Relaxed structures: Pnma Ir2Si(001) on Cmcm Y3Ge4(001)

2 cells of Ir2Si(001) on 2 of Y3Ge4(001), with [010] along [100]; the film is strained by +2.3% and +1.0% in the plane and −1.6% along its normal. The learned potential PET-MAD placed the film on the substrate, for up to three pairs of terminations. DFT then relaxed up to 6 Å on each side of the interface, with the rest of the substrate held and the rest of the film rigid, and the same atoms of each slab alone.

The interface (16 Ge, 32 Ir, 16 Si and 12 Y atoms), relaxed in r2SCAN+rVV10:
76
Lattice="4.0664 0 0 0 10.6334 0 0 0 43.2" pbc="T T F"
Ge 2.034 4.736 7.469
Ge 0.001 10.053 7.469
Y 2.034 1.754 8.57
Y 0.001 7.071 8.57
Ge 4.062 4.052 8.809
Ge 2.029 9.369 8.809
Ge 0.003 2.366 10.731
Ge 2.036 7.683 10.731
Y 2.032 4.817 10.829
Y 4.065 10.134 10.829
Ge 0 4.041 12.783
Ge 2.033 9.358 12.783
Y 2.033 1.802 12.957
Y 0 7.119 12.957
Ge 0 0 14.33
Ge 2.033 5.317 14.33
Y 0 3.454 15.674
Y 2.034 8.882 15.748
Ge 0.001 6.683 15.856
Ge 2.034 1.177 16.021
Y 2.034 5.771 17.628
Ge 2.034 2.886 17.774
Ge 0.001 8.184 18.067
Y 0.001 0.692 18.41
Ge 0.002 6.136 19.731
Y 2.035 8.274 20.43
Y 2.036 3.795 20.491
Ge 2.035 0.802 20.593
Ir 0.002 1.731 21.797
Ir 0.002 6.85 22.082
Si 0.002 3.971 22.508
Si 0.002 9.161 22.492
Ir 2.035 10.406 22.804
Ir 2.035 5.142 23.016
Ir 2.035 2.518 23.697
Ir 2.035 7.851 23.726
Si 0.002 1.321 24.391
Si 0.002 6.615 24.534
Ir 0.001 4.202 24.82
Ir 0.002 9.571 24.78
Ir 2.035 0.618 25.828
Ir 2.035 5.933 25.85
Si 2.035 3.469 26.019
Si 2.035 8.841 26.012
Ir 0.002 2.265 26.785
Ir 0.001 7.596 26.791
Ir 0.002 4.957 27.53
Ir 0.002 10.274 27.53
Si 2.034 0.849 28.282
Si 2.034 6.166 28.282
Ir 2.033 3.261 28.471
Ir 2.033 8.578 28.471
Ir 0.002 1.591 29.596
Ir 0.002 6.908 29.596
Si 0.002 4 29.778
Si 0.002 9.317 29.778
Ir 2.035 5.209 30.536
Ir 2.035 10.526 30.536
Ir 2.036 2.57 31.244
Ir 2.036 7.886 31.244
Si 0.002 1.354 32.043
Si 0.002 6.671 32.043
Ir 0.003 4.237 32.242
Ir 0.003 9.554 32.242
Ir 2.036 0.639 33.253
Ir 2.036 5.956 33.253
Si 2.036 3.518 33.467
Si 2.036 8.834 33.467
Ir 0.004 2.263 34.338
Ir 0.004 7.58 34.338
Ir 0.004 5.019 35.07
Ir 0.004 10.336 35.07
Si 2.038 1.02 35.631
Si 2.038 6.336 35.631
Ir 2.037 3.445 35.759
Ir 2.037 8.762 35.759

The strained slab of Pnma Ir2Si(001) alone (32 Ir and 16 Si atoms), relaxed in r2SCAN+rVV10:
48
Lattice="4.0664 0 0 0 10.6334 0 0 0 26.88" pbc="T T F"
Ir 0.001 1.459 6.675
Ir 0.001 6.776 6.675
Si 0.001 3.879 6.793
Si 0.001 9.196 6.793
Ir 2.034 5.112 7.373
Ir 2.034 10.429 7.374
Ir 2.034 2.535 8.138
Ir 2.034 7.852 8.138
Si 0.001 1.296 8.97
Si 0.001 6.613 8.97
Ir 0.001 4.194 9.197
Ir 0.001 9.511 9.197
Ir 2.034 0.599 10.237
Ir 2.034 5.916 10.237
Si 2.034 3.486 10.411
Si 2.034 8.803 10.412
Ir 0 2.258 11.214
Ir 0 7.574 11.214
Ir 0.001 4.93 11.939
Ir 0.001 10.247 11.939
Si 2.033 0.823 12.691
Si 2.033 6.139 12.691
Ir 2.033 3.234 12.88
Ir 2.033 8.551 12.88
Ir 0.001 1.564 14.005
Ir 0.001 6.881 14.005
Si 0.001 3.974 14.186
Si 0.001 9.29 14.186
Ir 2.034 5.183 14.944
Ir 2.034 10.499 14.944
Ir 2.035 2.543 15.653
Ir 2.035 7.86 15.653
Si 0.001 1.328 16.452
Si 0.001 6.644 16.452
Ir 0.002 4.21 16.651
Ir 0.002 9.527 16.651
Ir 2.035 0.613 17.661
Ir 2.035 5.929 17.661
Si 2.035 3.491 17.875
Si 2.035 8.808 17.875
Ir 0.003 2.236 18.747
Ir 0.003 7.553 18.747
Ir 0.004 4.992 19.478
Ir 0.004 10.309 19.478
Si 2.037 0.993 20.04
Si 2.037 6.31 20.04
Ir 2.036 3.418 20.168
Ir 2.036 8.735 20.168

The interface (16 Ge, 32 Ir, 16 Si and 12 Y atoms), relaxed in r2SCAN+rVV10:
76
Lattice="4.0664 0 0 0 10.6334 0 0 0 40.96" pbc="T T F"
Ge 0.001 2.484 6.578
Y 2.033 4.714 6.644
Ge 2.034 7.801 6.578
Y 0 10.031 6.644
Ge 4.065 3.986 8.631
Ge 2.032 9.303 8.631
Y 2.034 1.742 8.8
Y 0.001 7.059 8.8
Ge 2.033 5.274 10.151
Ge 0 10.59 10.151
Y 0 3.515 11.563
Y 2.033 8.832 11.563
Ge 2.033 1.276 11.738
Ge 0 6.592 11.738
Y 0 0.484 13.742
Ge 2.033 2.901 13.742
Y 2.033 5.801 13.742
Ge 0 8.218 13.742
Ge 0 6.65 15.677
Ge 2.034 1.281 15.789
Y 0 3.546 15.844
Y 2.034 8.876 16.034
Ge 0.001 0.242 17.2
Ge 2.034 5.339 17.162
Y 0.001 7.094 18.566
Ge 0.001 4.24 18.659
Y 2.034 1.973 18.792
Ge 2.035 8.915 19.424
Ir 0.002 3.178 20.819
Ir 0.002 8.958 20.775
Si 0.002 0.637 20.97
Si 0.003 5.584 21.016
Ir 2.036 7.007 21.34
Ir 2.035 1.65 21.707
Ir 2.035 4.424 22.296
Ir 2.035 9.706 22.435
Si 0.002 3.204 23.235
Si 0.002 8.484 23.154
Ir 0.001 6.112 23.345
Ir 0.002 0.781 23.433
Ir 2.035 2.501 24.486
Ir 2.035 7.767 24.494
Si 2.035 5.37 24.599
Si 2.035 0.058 24.683
Ir 0.002 4.174 25.436
Ir 0.002 9.447 25.432
Ir 0.003 1.502 26.172
Ir 0.003 6.819 26.172
Si 2.035 2.711 26.924
Si 2.035 8.028 26.924
Ir 2.034 5.123 27.113
Ir 2.034 10.44 27.113
Ir 0.003 3.453 28.238
Ir 0.003 8.77 28.238
Si 0.002 0.546 28.419
Si 0.002 5.862 28.419
Ir 2.035 1.755 29.177
Ir 2.035 7.071 29.177
Ir 2.036 4.432 29.886
Ir 2.036 9.748 29.886
Si 0.003 3.216 30.685
Si 0.003 8.533 30.685
Ir 0.004 0.782 30.884
Ir 0.004 6.099 30.884
Ir 2.036 2.502 31.894
Ir 2.036 7.818 31.894
Si 2.036 0.063 32.108
Si 2.036 5.38 32.108
Ir 0.004 4.125 32.98
Ir 0.004 9.442 32.98
Ir 0.005 1.565 33.711
Ir 0.005 6.881 33.711
Si 2.038 2.882 34.273
Si 2.038 8.199 34.273
Ir 2.038 5.307 34.4
Ir 2.038 10.624 34.4

The interface (16 Ge, 32 Ir, 16 Si and 12 Y atoms), relaxed in r2SCAN+rVV10:
76
Lattice="4.0664 0 0 0 10.6334 0 0 0 40.32" pbc="T T F"
Y 2.035 1.813 6.525
Ge 4.063 3.953 6.531
Y 0.002 7.129 6.525
Ge 2.03 9.269 6.531
Ge 0.002 2.357 8.556
Y 2.033 4.748 8.585
Ge 2.035 7.674 8.556
Y 0 10.065 8.585
Ge 4.066 4.021 10.614
Ge 2.032 9.338 10.614
Y 2.034 1.777 10.762
Y 0.001 7.094 10.762
Ge 0 0 12.145
Ge 2.033 5.317 12.145
Y 0 3.515 13.518
Y 2.033 8.832 13.518
Ge 2.033 1.276 13.693
Ge 0 6.592 13.693
Y 4.026 0.476 15.672
Ge 1.965 2.939 15.682
Y 2.077 5.793 15.673
Ge 0.071 8.255 15.681
Ge 1.95 1.349 17.602
Ge 0.089 6.667 17.604
Y 3.902 3.491 17.974
Y 2.202 8.809 17.97
Ge 3.945 0.308 18.732
Ge 2.161 5.625 18.731
Ir 1.236 1.826 20.053
Ir 0.81 7.145 20.054
Si 0.99 4.048 20.597
Si 1.061 9.367 20.598
Ir 3.033 5.308 20.982
Ir 3.083 10.625 20.984
Ir 3.147 2.744 21.804
Ir 2.969 8.061 21.806
Si 1.056 1.508 22.55
Si 0.994 6.825 22.549
Ir 1.103 4.43 22.884
Ir 0.945 9.747 22.885
Ir 3.036 0.816 23.904
Ir 3.08 6.132 23.904
Si 3.09 3.697 24.096
Si 3.025 9.014 24.097
Ir 1.018 2.467 24.861
Ir 1.031 7.783 24.861
Ir 1.026 5.152 25.604
Ir 1.026 10.469 25.604
Si 3.058 1.044 26.356
Si 3.058 6.361 26.356
Ir 3.057 3.456 26.545
Ir 3.057 8.773 26.545
Ir 1.026 1.786 27.67
Ir 1.026 7.103 27.67
Si 1.025 4.195 27.851
Si 1.025 9.512 27.851
Ir 3.058 0.088 28.609
Ir 3.058 5.404 28.609
Ir 3.059 2.765 29.318
Ir 3.059 8.082 29.318
Si 1.026 1.55 30.116
Si 1.026 6.866 30.116
Ir 1.027 4.432 30.315
Ir 1.027 9.749 30.315
Ir 3.059 0.835 31.326
Ir 3.059 6.151 31.326
Si 3.059 3.713 31.54
Si 3.059 9.03 31.54
Ir 1.027 2.458 32.412
Ir 1.027 7.775 32.412
Ir 1.028 5.214 33.143
Ir 1.028 10.531 33.143
Si 3.061 1.215 33.705
Si 3.061 6.532 33.705
Ir 3.061 3.64 33.832
Ir 3.061 8.957 33.832
